Relaxed structures from a DFT study of vanadium (V, which isn't a vacancy) on Hf's site in HfO2 (P21/c)

They can include metastable forms and reference structures, such as a clean host or a free molecule. Learned potentials proposed many of the starting structures, and made any amorphous part.

A periodic cell (Hf47O96V, charge +1), relaxed in HSE06:
144
Lattice="-4.2463 10.3485 -5.2284 4.2463 10.3485 5.2284 11.134 -5.1742 -5.2284" pbc="T T T"
Hf 7.774 7.533 -8.923
V 7.968 2.39 -8.85
O 6.206 6.444 -7.954
O 6.678 3.956 -7.668
O 6.684 9.083 -7.729
O 8.502 1.786 -7.088
O 8.536 6.855 -7.061
O 3.402 6.878 -7.048
Hf 5.14 2.814 -6.767
Hf -0.016 7.963 -6.763
Hf 5.116 7.972 -6.752
Hf 7.347 0.224 -6.35
Hf 2.226 5.392 -6.318
Hf 7.339 5.392 -6.3
Hf 7.33 10.548 -6.307
Hf 2.226 10.554 -6.329
O 9.062 -0.857 -6.04
O 3.921 4.278 -6.009
O 9.063 4.293 -6.008
O -1.206 9.434 -5.983
O 9.008 9.408 -6.006
O 3.921 9.462 -6.015
O 10.777 11.486 -5.54
O 5.782 1.313 -5.395
O 10.927 -3.913 -5.343
O 10.89 1.333 -5.345
O 0.619 6.497 -5.334
O 5.77 6.504 -5.339
O 10.895 6.496 -5.344
O 0.621 11.65 -5.344
O 5.763 11.673 -5.334
O 6.24 3.84 -5.09
O 1.12 9.012 -5.114
O 6.23 9.02 -5.104
O 8.106 0.91 -4.477
O 2.95 6.058 -4.433
O 8.097 6.063 -4.421
O -2.165 11.194 -4.421
O 2.956 11.244 -4.44
O 8.095 11.242 -4.446
Hf -0.426 10.171 -4.166
Hf 9.826 10.168 -4.174
Hf 9.791 -0.219 -4.14
Hf 4.676 4.96 -4.135
Hf 9.803 4.971 -4.122
Hf 4.667 10.139 -4.132
Hf 9.837 15.253 -4.089
Hf 6.915 2.374 -3.708
Hf 12.026 2.367 -3.69
Hf 1.771 7.544 -3.707
Hf 6.914 7.558 -3.695
Hf 12.022 7.552 -3.701
Hf 1.783 12.726 -3.701
Hf 6.899 12.709 -3.689
O 8.606 -1.696 -3.409
O 3.479 3.472 -3.397
O 8.619 3.477 -3.395
O -1.796 8.617 -3.391
O 3.459 8.659 -3.395
O 8.614 8.66 -3.397
O -1.646 13.804 -3.416
O 8.593 13.828 -3.38
O 3.462 13.857 -3.367
O 10.613 11.71 -2.856
O 5.338 1.261 -2.746
O 10.443 1.25 -2.731
O 0.155 6.446 -2.735
O 5.327 6.44 -2.733
O 10.478 6.44 -2.723
O 0.216 11.613 -2.737
O 5.317 11.619 -2.716
O 5.333 16.782 -2.73
O 5.806 -1.261 -2.507
O 0.675 3.924 -2.509
O 5.804 3.921 -2.496
O 10.947 3.918 -2.482
O 0.585 9.096 -2.52
O 5.789 9.096 -2.487
O 10.92 9.129 -2.509
O 0.657 14.274 -2.515
O 5.793 14.265 -2.477
O 2.53 1.677 -1.826
O 7.654 1.695 -1.831
O 12.753 1.691 -1.834
O 2.491 6.888 -1.821
O 7.66 6.871 -1.824
O 12.792 6.875 -1.814
O 7.683 12.014 -1.84
O 2.512 12.071 -1.809
O 2.514 17.208 -1.816
Hf -0.891 2.791 -1.52
Hf 4.247 2.803 -1.54
Hf 9.366 2.8 -1.519
Hf -0.878 7.983 -1.469
Hf 4.225 7.978 -1.523
Hf 9.363 7.981 -1.535
Hf -0.914 13.142 -1.524
Hf 4.211 13.174 -1.505
Hf 1.266 15.727 -1.158
Hf 1.37 0.219 -1.095
Hf 1.331 5.386 -1.086
Hf 6.468 5.395 -1.094
Hf 11.632 5.373 -1.06
Hf 1.331 10.574 -1.081
Hf 6.462 10.57 -1.085
O 3.034 4.28 -0.808
O 8.169 4.275 -0.774
O 13.386 4.273 -0.756
O 8.156 9.439 -0.772
O 3.028 9.466 -0.784
O 3.001 14.68 -0.711
O 4.892 6.497 -0.14
O 10.047 6.495 -0.116
O 4.894 11.691 -0.112
O 0.22 3.816 0.108
O 5.357 3.825 0.105
O 10.502 3.839 0.127
O 0.245 9.018 0.123
O 5.343 9.023 0.141
O 10.506 9.02 0.1
O 0.254 14.171 0.107
O 5.341 14.205 0.139
O 0.29 19.07 0.337
O 2.067 6.042 0.785
O 12.368 6.035 0.812
O 7.219 6.073 0.783
O 2.085 11.249 0.793
O 7.22 11.238 0.786
O 1.927 16.634 0.863
Hf 3.781 4.948 1.061
Hf 8.927 4.962 1.087
Hf 3.778 10.124 1.109
Hf 8.93 10.124 1.076
Hf 3.827 15.294 1.109
Hf 6.029 7.547 1.518
Hf 11.161 7.535 1.517
Hf 6.028 12.708 1.518
O 2.607 8.628 1.83
O 7.721 8.665 1.845
O 2.574 13.883 1.851
O 4.464 6.434 2.43
O 4.452 11.616 2.494
O 4.909 9.085 2.803
Hf 3.347 7.904 3.719

A periodic cell (Hf47O96V, net moment 1 μB), relaxed in HSE06:
144
Lattice="-4.2463 10.3485 -5.2284 4.2463 10.3485 5.2284 11.134 -5.1742 -5.2284" pbc="T T T"
V 7.912 2.302 -8.871
Hf 7.776 7.547 -8.926
O 6.214 6.434 -7.957
O 6.695 3.925 -7.712
O 6.687 9.093 -7.726
O 8.53 1.708 -7.134
O 3.404 6.88 -7.047
O 8.531 6.877 -7.049
Hf 5.147 2.807 -6.779
Hf -0.01 7.971 -6.759
Hf 5.118 7.977 -6.754
Hf 7.34 0.219 -6.339
Hf 2.223 5.386 -6.315
Hf 7.339 5.385 -6.322
Hf 2.213 10.559 -6.315
Hf 7.347 10.567 -6.313
O 9.056 -0.87 -6.03
O 3.929 4.283 -6.018
O 9.054 4.282 -6.019
O -1.192 9.465 -6.019
O 3.922 9.461 -6.013
O 9.056 9.468 -6.02
O 5.777 1.321 -5.366
O 10.891 1.339 -5.353
O 10.885 11.646 -5.365
O 10.905 -3.856 -5.339
O 0.633 6.501 -5.34
O 5.771 6.503 -5.344
O 10.893 6.505 -5.343
O 0.629 11.663 -5.339
O 5.77 11.678 -5.34
O 6.247 3.841 -5.106
O 1.114 9.013 -5.109
O 6.242 9.019 -5.111
O 8.11 0.92 -4.478
O 2.96 6.057 -4.434
O 8.092 6.056 -4.433
O -2.165 11.231 -4.428
O 2.962 11.242 -4.437
O 8.092 11.235 -4.434
Hf 9.799 -0.208 -4.145
Hf 4.676 4.955 -4.141
Hf 9.801 4.962 -4.134
Hf -0.478 10.128 -4.149
Hf 4.674 10.138 -4.139
Hf 9.825 10.169 -4.146
Hf 9.855 15.258 -4.124
Hf 6.904 2.373 -3.704
Hf 12.038 2.381 -3.689
Hf 1.775 7.544 -3.707
Hf 12.022 7.548 -3.701
Hf 6.913 7.551 -3.703
Hf 1.768 12.719 -3.698
Hf 6.903 12.718 -3.692
O 8.61 -1.688 -3.406
O 3.478 3.47 -3.401
O 8.61 3.478 -3.397
O -1.761 8.618 -3.425
O 3.473 8.655 -3.401
O 8.619 8.653 -3.408
O -1.643 13.817 -3.408
O 3.471 13.835 -3.384
O 8.604 13.824 -3.399
O 10.545 11.656 -2.777
O 5.332 1.258 -2.736
O 10.459 1.26 -2.731
O 0.193 6.438 -2.735
O 5.329 6.434 -2.731
O 10.463 6.435 -2.728
O 0.202 11.602 -2.732
O 5.324 11.614 -2.721
O 5.335 16.778 -2.73
O 5.805 -1.257 -2.5
O 0.669 3.924 -2.499
O 5.8 3.916 -2.496
O 10.935 3.919 -2.488
O 0.612 9.088 -2.513
O 5.8 9.096 -2.497
O 10.925 9.108 -2.501
O 0.669 14.274 -2.496
O 5.796 14.264 -2.484
O 2.513 1.694 -1.817
O 7.655 1.69 -1.832
O 12.778 1.709 -1.814
O 2.511 6.886 -1.821
O 7.652 6.874 -1.823
O 12.778 6.882 -1.82
O 7.672 12.034 -1.833
O 2.511 12.061 -1.811
O 2.522 17.223 -1.816
Hf -0.893 2.797 -1.52
Hf 4.224 2.795 -1.527
Hf 9.362 2.802 -1.523
Hf -0.905 7.976 -1.527
Hf 4.232 7.98 -1.528
Hf 9.36 7.977 -1.532
Hf -0.9 13.154 -1.524
Hf 4.215 13.166 -1.511
Hf 1.326 0.189 -1.071
Hf 1.332 5.394 -1.085
Hf 6.459 5.389 -1.089
Hf 11.611 5.386 -1.066
Hf 1.323 10.565 -1.084
Hf 6.464 10.572 -1.088
Hf 1.3 15.754 -1.096
O 3.039 4.292 -0.795
O 8.165 4.28 -0.782
O 13.328 4.285 -0.779
O 3.033 9.465 -0.793
O 8.167 9.456 -0.787
O 3.022 14.668 -0.751
O 4.888 6.503 -0.12
O 10.026 6.501 -0.114
O 4.891 11.686 -0.113
O 0.231 3.843 0.116
O 5.356 3.835 0.116
O 10.49 3.843 0.124
O 0.24 9.023 0.119
O 5.355 9.019 0.118
O 10.5 9.019 0.109
O 0.244 14.191 0.118
O 5.346 14.201 0.132
O 0.283 19.303 0.158
O 12.359 6.05 0.8
O 2.075 6.056 0.793
O 7.209 6.061 0.789
O 2.079 11.24 0.79
O 7.211 11.232 0.792
O 2.006 16.487 0.844
Hf 3.788 4.958 1.084
Hf 8.919 4.959 1.09
Hf 3.786 10.13 1.092
Hf 8.925 10.127 1.082
Hf 3.794 15.31 1.106
Hf 6.022 7.548 1.526
Hf 11.164 7.534 1.52
Hf 6.02 12.711 1.533
O 2.61 8.647 1.832
O 7.732 8.645 1.823
O 2.589 13.845 1.833
O 4.452 6.433 2.489
O 4.44 11.605 2.501
O 4.927 9.088 2.738
Hf 3.377 7.965 3.738

A periodic cell (Hf47O96V, charge -1, net moment 2 μB), relaxed in HSE06:
144
Lattice="-4.2463 10.3485 -5.2284 4.2463 10.3485 5.2284 11.134 -5.1742 -5.2284" pbc="T T T"
Hf 7.779 7.545 -8.928
O 6.211 6.433 -7.96
O 6.688 3.923 -7.732
O 6.684 9.095 -7.725
O 8.527 1.688 -7.098
O 3.401 6.881 -7.047
O 8.529 6.88 -7.047
Hf 5.141 2.795 -6.779
Hf -0.011 7.976 -6.756
Hf 5.114 7.976 -6.756
Hf 7.344 0.235 -6.345
Hf 2.218 5.381 -6.31
Hf 7.34 5.383 -6.328
Hf 2.207 10.564 -6.308
Hf 7.349 10.566 -6.312
O 9.054 -0.882 -6.026
O 3.932 4.291 -6.022
O 9.05 4.288 -6.019
O -1.187 9.479 -6.034
O 3.923 9.465 -6.018
O 9.054 9.471 -6.021
O 10.895 1.33 -5.351
O 10.897 -3.844 -5.341
O 5.772 1.329 -5.34
O 0.651 6.508 -5.346
O 5.773 6.503 -5.348
O 10.893 6.504 -5.343
O 0.643 11.684 -5.342
O 5.766 11.677 -5.343
O 10.873 11.669 -5.334
O 6.25 3.841 -5.113
O 1.118 9.017 -5.109
O 6.242 9.016 -5.112
O 8.097 0.899 -4.455
O 2.968 6.058 -4.434
O 8.089 6.054 -4.435
O -2.168 11.235 -4.433
O 2.961 11.234 -4.431
O 8.079 11.225 -4.427
Hf 9.799 -0.209 -4.148
Hf 4.676 4.955 -4.147
Hf 9.801 4.956 -4.142
Hf -0.483 10.106 -4.132
Hf 4.673 10.135 -4.141
Hf 9.829 10.173 -4.134
Hf 9.838 15.27 -4.139
Hf 6.9 2.369 -3.702
Hf 12.033 2.378 -3.699
Hf 1.773 7.544 -3.702
Hf 12.025 7.545 -3.702
Hf 6.916 7.55 -3.703
Hf 1.762 12.719 -3.693
Hf 6.901 12.719 -3.695
V 12.036 12.724 -3.642
O 8.611 -1.697 -3.407
O 3.482 3.471 -3.406
O 8.609 3.471 -3.403
O -1.667 8.631 -3.42
O 3.486 8.645 -3.406
O 8.622 8.65 -3.408
O -1.643 13.821 -3.406
O 3.481 13.818 -3.404
O 8.601 13.821 -3.406
O 5.328 1.256 -2.729
O 10.456 1.26 -2.732
O 0.213 6.43 -2.731
O 5.335 6.432 -2.732
O 10.457 6.431 -2.729
O 0.197 11.597 -2.727
O 5.324 11.606 -2.726
O 10.449 11.621 -2.719
O 5.334 16.777 -2.733
O 5.805 -1.255 -2.497
O 0.672 3.917 -2.489
O 5.801 3.915 -2.497
O 10.929 3.918 -2.494
O 0.669 9.085 -2.501
O 5.806 9.095 -2.498
O 10.938 9.095 -2.5
O 0.672 14.271 -2.491
O 5.797 14.265 -2.494
O 2.511 1.708 -1.815
O 7.65 1.697 -1.824
O 12.771 1.711 -1.813
O 2.527 6.876 -1.821
O 7.651 6.881 -1.818
O 12.774 6.877 -1.819
O 2.514 12.053 -1.814
O 7.647 12.056 -1.818
O 2.531 17.23 -1.833
Hf -0.929 7.967 -1.563
Hf -0.893 2.801 -1.524
Hf 4.222 2.799 -1.523
Hf 9.361 2.8 -1.527
Hf 4.236 7.978 -1.529
Hf 9.364 7.982 -1.531
Hf -0.893 13.16 -1.521
Hf 4.224 13.158 -1.517
Hf 1.324 0.194 -1.075
Hf 1.331 5.392 -1.087
Hf 6.459 5.389 -1.089
Hf 11.598 5.388 -1.076
Hf 1.323 10.556 -1.087
Hf 6.461 10.572 -1.085
Hf 1.33 15.776 -1.045
O 3.046 4.294 -0.787
O 8.168 4.288 -0.793
O 13.297 4.281 -0.788
O 3.043 9.464 -0.795
O 8.172 9.469 -0.795
O 3.036 14.646 -0.79
O 4.89 6.505 -0.115
O 10.018 6.5 -0.116
O 4.885 11.682 -0.113
O 0.237 3.845 0.121
O 5.363 3.847 0.12
O 10.485 3.84 0.119
O 0.236 9.02 0.118
O 5.362 9.018 0.113
O 10.489 9.013 0.114
O 0.237 14.188 0.122
O 5.357 14.197 0.118
O 0.247 19.354 0.108
O 2.081 6.058 0.797
O 7.208 6.056 0.789
O 12.346 6.052 0.796
O 2.075 11.225 0.794
O 7.204 11.232 0.798
O 2.07 16.426 0.796
Hf 3.795 4.961 1.098
Hf 8.917 4.957 1.089
Hf 3.788 10.128 1.091
Hf 8.923 10.133 1.084
Hf 3.747 15.336 1.087
Hf 6.022 7.547 1.528
Hf 11.156 7.537 1.522
Hf 6.01 12.726 1.532
O 2.608 8.644 1.828
O 7.737 8.641 1.814
O 2.607 13.807 1.821
O 4.45 6.439 2.504
O 4.443 11.598 2.501
O 4.93 9.088 2.724
Hf 3.373 7.969 3.733

A periodic cell (Hf47O96V, charge +1), relaxed in DD-r2SCAN (22% exact exchange):
144
Lattice="-4.2408 10.328 -5.2028 4.2408 10.328 5.2028 11.0645 -5.164 -5.2028" pbc="T T T"
Hf 7.71 7.523 -8.88
V 7.896 2.384 -8.817
O 6.148 6.425 -7.91
O 6.637 9.067 -7.697
O 6.643 3.94 -7.649
O 8.428 1.797 -7.049
O 3.352 6.884 -6.998
O 8.46 6.865 -7.008
Hf 5.101 2.804 -6.74
Hf -0.031 7.945 -6.732
Hf 5.074 7.953 -6.719
Hf 7.293 0.22 -6.32
Hf 2.197 5.377 -6.289
Hf 7.286 5.376 -6.274
Hf 2.196 10.531 -6.299
Hf 7.277 10.526 -6.279
O 9.016 -0.834 -6.028
O 3.901 4.288 -6.001
O 9.017 4.303 -6
O -1.204 9.433 -5.972
O 8.968 9.416 -5.998
O 3.9 9.463 -6.003
O 10.721 11.489 -5.483
O 5.733 1.313 -5.364
O 10.851 -3.895 -5.311
O 10.816 1.334 -5.314
O 0.597 6.488 -5.305
O 5.721 6.493 -5.31
O 10.821 6.488 -5.314
O 0.597 11.631 -5.314
O 5.714 11.654 -5.304
O 6.203 3.831 -5.077
O 1.106 8.993 -5.094
O 6.193 9 -5.086
O 8.043 0.893 -4.442
O 2.91 6.026 -4.395
O 8.03 6.029 -4.386
O -2.182 11.152 -4.38
O 2.917 11.204 -4.403
O 8.029 11.2 -4.407
Hf 9.766 10.15 -4.15
Hf 9.736 -0.213 -4.12
Hf 4.644 4.953 -4.118
Hf 9.745 4.964 -4.104
Hf 4.636 10.122 -4.113
Hf -0.438 10.153 -4.145
Hf 9.782 15.229 -4.074
Hf 6.869 2.374 -3.692
Hf 11.958 2.368 -3.673
Hf 1.751 7.533 -3.69
Hf 6.867 7.545 -3.68
Hf 11.951 7.541 -3.685
Hf 1.761 12.705 -3.685
Hf 6.854 12.689 -3.672
O 8.57 -1.71 -3.411
O 3.465 3.446 -3.399
O 8.582 3.451 -3.398
O -1.789 8.582 -3.395
O 3.448 8.623 -3.398
O 8.578 8.621 -3.402
O -1.631 13.756 -3.419
O 3.449 13.811 -3.369
O 8.558 13.782 -3.385
O 10.544 11.684 -2.835
O 10.382 1.247 -2.713
O 5.298 1.256 -2.729
O 0.141 6.432 -2.717
O 5.286 6.424 -2.716
O 10.413 6.425 -2.707
O 0.201 11.588 -2.72
O 5.277 11.594 -2.698
O 5.295 16.746 -2.714
O 5.778 -1.256 -2.5
O 0.671 3.919 -2.502
O 5.775 3.914 -2.492
O 10.893 3.913 -2.477
O 0.581 9.077 -2.514
O 5.762 9.08 -2.482
O 10.866 9.113 -2.502
O 0.655 14.249 -2.507
O 5.765 14.238 -2.471
O 2.496 1.69 -1.798
O 7.599 1.711 -1.807
O 12.677 1.709 -1.806
O 2.46 6.895 -1.796
O 7.603 6.876 -1.8
O 12.71 6.884 -1.79
O 7.629 12.011 -1.815
O 2.481 12.065 -1.785
O 2.487 17.191 -1.795
Hf -0.889 2.784 -1.512
Hf 4.221 2.793 -1.533
Hf 9.319 2.792 -1.513
Hf -0.877 7.963 -1.466
Hf 4.202 7.96 -1.517
Hf 9.315 7.961 -1.528
Hf -0.909 13.115 -1.518
Hf 4.188 13.144 -1.499
Hf 1.352 0.21 -1.084
Hf 1.32 5.373 -1.082
Hf 6.431 5.38 -1.091
Hf 11.57 5.361 -1.058
Hf 1.32 10.549 -1.078
Hf 6.426 10.546 -1.081
Hf 1.26 15.698 -1.148
O 3.031 4.293 -0.822
O 8.14 4.286 -0.79
O 13.331 4.287 -0.774
O 8.129 9.441 -0.789
O 3.026 9.468 -0.8
O 2.996 14.666 -0.725
O 4.861 6.487 -0.133
O 9.991 6.485 -0.113
O 4.862 11.67 -0.107
O 0.229 3.811 0.103
O 5.339 3.817 0.098
O 10.458 3.832 0.12
O 0.252 9 0.116
O 5.326 9.004 0.131
O 10.463 9.001 0.094
O 0.259 14.147 0.102
O 5.321 14.176 0.132
O 0.306 19.057 0.308
O 2.047 6.012 0.799
O 7.173 6.043 0.793
O 12.298 6.007 0.823
O 2.064 11.21 0.804
O 7.173 11.197 0.799
O 1.924 16.581 0.87
Hf 3.769 4.943 1.056
Hf 8.888 4.956 1.08
Hf 3.766 10.11 1.101
Hf 8.892 10.109 1.069
Hf 3.81 15.27 1.101
Hf 6.002 7.536 1.51
Hf 11.11 7.524 1.508
Hf 6 12.686 1.512
O 2.615 8.596 1.803
O 7.704 8.628 1.815
O 2.578 13.84 1.825
O 4.442 6.42 2.429
O 4.429 11.591 2.488
O 4.903 9.07 2.775
Hf 3.348 7.892 3.701

A periodic cell (Hf47O96V, net moment 1 μB), relaxed in DD-r2SCAN (22% exact exchange):
144
Lattice="-4.2408 10.328 -5.2028 4.2408 10.328 5.2028 11.0645 -5.164 -5.2028" pbc="T T T"
Hf 7.712 7.534 -8.884
V 7.834 2.311 -8.828
O 6.156 6.413 -7.913
O 6.658 3.908 -7.689
O 6.64 9.076 -7.694
O 8.458 1.718 -7.082
O 3.354 6.884 -6.997
O 8.456 6.882 -6.998
Hf 5.106 2.796 -6.749
Hf -0.027 7.952 -6.728
Hf 5.075 7.957 -6.721
Hf 7.288 0.215 -6.31
Hf 2.192 5.371 -6.285
Hf 7.286 5.368 -6.294
Hf 2.183 10.535 -6.285
Hf 7.293 10.542 -6.284
O 9.01 -0.852 -6.017
O 3.908 4.292 -6.009
O 9.007 4.293 -6.008
O -1.19 9.465 -6.008
O 3.9 9.461 -6.002
O 9.011 9.471 -6.011
O 10.831 -3.846 -5.31
O 5.728 1.32 -5.336
O 10.817 1.338 -5.322
O 0.61 6.491 -5.31
O 5.723 6.491 -5.315
O 10.819 6.494 -5.314
O 0.605 11.642 -5.309
O 10.814 11.634 -5.327
O 5.721 11.656 -5.31
O 6.21 3.831 -5.092
O 1.101 8.994 -5.09
O 6.205 8.999 -5.093
O 8.045 0.896 -4.438
O 2.92 6.025 -4.397
O 8.027 6.023 -4.397
O -2.18 11.19 -4.392
O 2.922 11.2 -4.399
O 8.026 11.192 -4.396
Hf 9.743 -0.206 -4.124
Hf 4.644 4.948 -4.123
Hf 9.744 4.954 -4.115
Hf -0.485 10.113 -4.13
Hf 4.642 10.121 -4.119
Hf 9.766 10.15 -4.126
Hf 9.796 15.232 -4.107
Hf 6.859 2.371 -3.688
Hf 11.968 2.379 -3.673
Hf 1.755 7.532 -3.69
Hf 6.867 7.538 -3.687
Hf 11.952 7.536 -3.685
Hf 1.748 12.697 -3.68
Hf 6.857 12.696 -3.675
O 8.574 -1.706 -3.407
O 3.466 3.445 -3.403
O 8.574 3.45 -3.399
O -1.759 8.588 -3.426
O 3.461 8.618 -3.403
O 8.582 8.615 -3.411
O -1.629 13.769 -3.411
O 3.458 13.788 -3.386
O 8.568 13.778 -3.402
O 10.479 11.63 -2.759
O 5.292 1.253 -2.719
O 10.396 1.254 -2.713
O 0.178 6.424 -2.718
O 5.289 6.419 -2.714
O 10.399 6.419 -2.711
O 0.187 11.576 -2.715
O 5.284 11.589 -2.704
O 5.296 16.742 -2.713
O 5.778 -1.253 -2.494
O 0.665 3.919 -2.493
O 5.772 3.91 -2.492
O 10.882 3.913 -2.483
O 0.606 9.07 -2.509
O 5.772 9.079 -2.492
O 10.871 9.09 -2.495
O 0.667 14.249 -2.49
O 5.768 14.237 -2.479
O 2.483 1.711 -1.792
O 7.599 1.706 -1.807
O 12.698 1.726 -1.788
O 2.48 6.892 -1.796
O 7.596 6.879 -1.799
O 12.697 6.887 -1.795
O 7.617 12.03 -1.808
O 2.48 12.056 -1.787
O 2.494 17.207 -1.795
Hf -0.89 2.788 -1.514
Hf 4.202 2.787 -1.521
Hf 9.315 2.793 -1.517
Hf -0.904 7.954 -1.52
Hf 4.21 7.96 -1.521
Hf 9.313 7.957 -1.525
Hf -0.896 13.125 -1.517
Hf 4.193 13.137 -1.505
Hf 1.316 0.186 -1.069
Hf 1.322 5.379 -1.081
Hf 6.424 5.375 -1.086
Hf 11.55 5.372 -1.064
Hf 1.312 10.539 -1.082
Hf 6.428 10.547 -1.084
Hf 1.292 15.723 -1.087
O 3.038 4.303 -0.809
O 8.137 4.291 -0.797
O 13.276 4.298 -0.796
O 3.03 9.466 -0.81
O 8.14 9.457 -0.803
O 3.017 14.655 -0.766
O 4.858 6.492 -0.115
O 9.972 6.489 -0.11
O 4.86 11.664 -0.109
O 0.239 3.833 0.11
O 5.339 3.826 0.109
O 10.447 3.833 0.117
O 0.247 9.002 0.111
O 5.337 8.999 0.11
O 10.456 8.998 0.103
O 0.249 14.162 0.112
O 5.327 14.172 0.125
O 0.291 19.266 0.148
O 2.054 6.023 0.807
O 7.164 6.03 0.8
O 12.289 6.019 0.811
O 2.058 11.197 0.801
O 7.165 11.191 0.803
O 1.988 16.435 0.855
Hf 3.776 4.951 1.079
Hf 8.881 4.952 1.084
Hf 3.773 10.114 1.085
Hf 8.887 10.111 1.075
Hf 3.774 15.286 1.099
Hf 5.996 7.536 1.516
Hf 11.112 7.522 1.512
Hf 5.993 12.691 1.523
O 2.618 8.61 1.803
O 7.714 8.609 1.795
O 2.596 13.796 1.806
O 4.431 6.419 2.483
O 4.42 11.58 2.492
O 4.918 9.073 2.716
Hf 3.374 7.947 3.717

A periodic cell (Hf47O96V, charge -1, net moment 2 μB), relaxed in DD-r2SCAN (22% exact exchange):
144
Lattice="-4.2408 10.328 -5.2028 4.2408 10.328 5.2028 11.0645 -5.164 -5.2028" pbc="T T T"
Hf 7.715 7.534 -8.886
O 6.152 6.418 -7.918
O 6.64 3.916 -7.701
O 6.636 9.079 -7.694
O 8.451 1.703 -7.045
O 3.351 6.887 -6.996
O 8.453 6.887 -6.996
Hf 5.099 2.787 -6.746
Hf -0.028 7.957 -6.724
Hf 5.072 7.957 -6.724
Hf 7.289 0.231 -6.314
Hf 2.188 5.367 -6.281
Hf 7.285 5.368 -6.298
Hf 2.176 10.539 -6.279
Hf 7.294 10.542 -6.283
O 9.007 -0.862 -6.014
O 3.91 4.302 -6.011
O 9.003 4.299 -6.007
O -1.185 9.479 -6.023
O 3.901 9.466 -6.007
O 9.007 9.473 -6.011
O 10.822 -3.834 -5.312
O 5.722 1.329 -5.31
O 10.821 1.329 -5.321
O 0.626 6.496 -5.316
O 5.724 6.492 -5.317
O 10.819 6.493 -5.313
O 0.619 11.663 -5.311
O 5.717 11.656 -5.313
O 10.801 11.65 -5.302
O 6.212 3.831 -5.095
O 1.105 8.997 -5.091
O 6.204 8.996 -5.094
O 8.03 0.876 -4.415
O 2.927 6.026 -4.396
O 8.023 6.022 -4.396
O -2.183 11.194 -4.396
O 2.92 11.191 -4.392
O 8.013 11.183 -4.389
Hf 9.742 -0.206 -4.128
Hf 4.644 4.948 -4.127
Hf 9.744 4.949 -4.122
Hf -0.49 10.089 -4.113
Hf 4.641 10.118 -4.121
Hf 9.77 10.155 -4.114
Hf 9.779 15.244 -4.12
Hf 6.854 2.368 -3.685
Hf 11.962 2.376 -3.683
Hf 1.753 7.532 -3.686
Hf 6.87 7.538 -3.687
Hf 11.955 7.533 -3.685
Hf 1.742 12.697 -3.677
Hf 6.855 12.697 -3.678
V 11.961 12.702 -3.629
O 8.574 -1.714 -3.409
O 3.47 3.444 -3.407
O 8.572 3.445 -3.405
O -1.655 8.598 -3.42
O 3.474 8.608 -3.409
O 8.584 8.613 -3.41
O -1.629 13.773 -3.408
O 3.468 13.77 -3.406
O 8.562 13.775 -3.409
O 5.288 1.252 -2.711
O 10.391 1.255 -2.715
O 0.199 6.416 -2.714
O 5.295 6.417 -2.714
O 10.392 6.416 -2.712
O 0.182 11.572 -2.709
O 5.284 11.581 -2.708
O 10.383 11.594 -2.703
O 5.294 16.742 -2.715
O 5.777 -1.251 -2.492
O 0.669 3.912 -2.483
O 5.773 3.909 -2.491
O 10.876 3.912 -2.488
O 0.667 9.068 -2.495
O 5.778 9.079 -2.492
O 10.884 9.078 -2.494
O 0.67 14.245 -2.485
O 5.769 14.239 -2.489
O 2.481 1.724 -1.79
O 7.594 1.714 -1.798
O 12.69 1.728 -1.787
O 2.497 6.882 -1.796
O 7.594 6.887 -1.793
O 12.693 6.883 -1.794
O 2.483 12.049 -1.788
O 7.591 12.052 -1.793
O 2.501 17.215 -1.809
Hf -0.927 7.949 -1.557
Hf -0.891 2.792 -1.518
Hf 4.199 2.79 -1.516
Hf 9.313 2.792 -1.52
Hf 4.213 7.959 -1.522
Hf 9.317 7.962 -1.524
Hf -0.89 13.131 -1.514
Hf 4.201 13.128 -1.511
Hf 1.314 0.19 -1.072
Hf 1.32 5.378 -1.083
Hf 6.423 5.375 -1.085
Hf 11.537 5.374 -1.073
Hf 1.313 10.531 -1.083
Hf 6.426 10.547 -1.081
Hf 1.319 15.742 -1.042
O 3.044 4.306 -0.802
O 8.141 4.299 -0.808
O 13.246 4.294 -0.804
O 3.041 9.465 -0.81
O 8.144 9.47 -0.81
O 3.034 14.637 -0.804
O 4.86 6.495 -0.11
O 9.963 6.49 -0.111
O 4.856 11.66 -0.108
O 0.243 3.835 0.113
O 5.344 3.838 0.114
O 10.441 3.831 0.112
O 0.242 9 0.111
O 5.344 8.999 0.106
O 10.446 8.994 0.107
O 0.242 14.158 0.115
O 5.339 14.166 0.111
O 0.253 19.314 0.104
O 2.059 6.026 0.81
O 7.162 6.024 0.801
O 12.275 6.022 0.808
O 2.054 11.182 0.807
O 7.159 11.19 0.81
O 2.051 16.376 0.808
Hf 3.782 4.954 1.092
Hf 8.879 4.95 1.083
Hf 3.775 10.111 1.085
Hf 8.885 10.116 1.078
Hf 3.735 15.308 1.081
Hf 5.996 7.535 1.519
Hf 11.105 7.526 1.513
Hf 5.984 12.704 1.523
O 2.616 8.607 1.799
O 7.719 8.604 1.786
O 2.614 13.759 1.793
O 4.43 6.424 2.496
O 4.424 11.573 2.493
O 4.921 9.071 2.705
Hf 3.369 7.951 3.714
